Relaxed crystal structures

NaRaAs (P-62m), relaxed in r2SCAN+rVV10:
{"group": "P-62m", "cell": {"a": 8.238, "c": 4.88}, "sites": [["Na", "3f", 0.2405, 0, 0], ["Ra", "3g", 0.5852, 0, 0.5], ["As", "1b", 0, 0, 0.5], ["As", "2c", "1/3", "2/3", 0]]}

NaBaAs (Pnma), relaxed in r2SCAN+rVV10:
{"group": "Pnma", "cell": {"a": 8.127, "b": 4.809, "c": 9.092}, "sites": [["Na", "4c", 0.1391, 0.25, 0.0652], ["Ba", "4c", 0.0286, 0.25, 0.6886], ["As", "4c", 0.2618, 0.25, 0.3887]]}

KBaAs (P63/mmc), relaxed in r2SCAN+rVV10:
{"group": "P6_3/mmc", "cell": {"a": 5.667, "c": 7.064}, "sites": [["K", "2a", 0, 0, 0], ["Ba", "2c", "1/3", "2/3", 0.25], ["As", "2d", "1/3", "2/3", 0.75]]}

KCaAs (Pnma), relaxed in r2SCAN+rVV10:
{"group": "Pnma", "cell": {"a": 8.481, "b": 4.96, "c": 8.53}, "sites": [["K", "4c", 0.0123, 0.25, 0.6683], ["Ca", "4c", 0.1475, 0.25, 0.0814], ["As", "4c", 0.2981, 0.25, 0.3962]]}

NaBa4As3O (I4/mcm), relaxed in r2SCAN+rVV10:
{"group": "I4/mcm", "cell": {"a": 8.16, "c": 16.096}, "sites": [["Na", "4c", 0, 0, 0], ["Ba", "16l", 0.1694, 0.6694, 0.1503], ["As", "4a", 0, 0, 0.25], ["As", "8h", 0.3903, 0.8903, 0], ["O", "4b", 0, 0.5, 0.25]]}

NaBaAs (P63mc), relaxed in r2SCAN+rVV10:
{"group": "P6_3mc", "cell": {"a": 4.957, "c": 8.39}, "sites": [["Na", "2b", "1/3", "2/3", 0.72], ["Ba", "2a", 0, 0, -0.0197], ["As", "2b", "1/3", "2/3", 0.2488]]}

NaBaAs (P4/nmm), relaxed in r2SCAN+rVV10:
{"group": "P4/nmm", "origin": 2, "cell": {"a": 4.752, "c": 7.919}, "sites": [["Na", "2a", 0.75, 0.25, 0], ["Ba", "2c", 0.25, 0.25, 0.66], ["As", "2c", 0.25, 0.25, 0.2399]]}
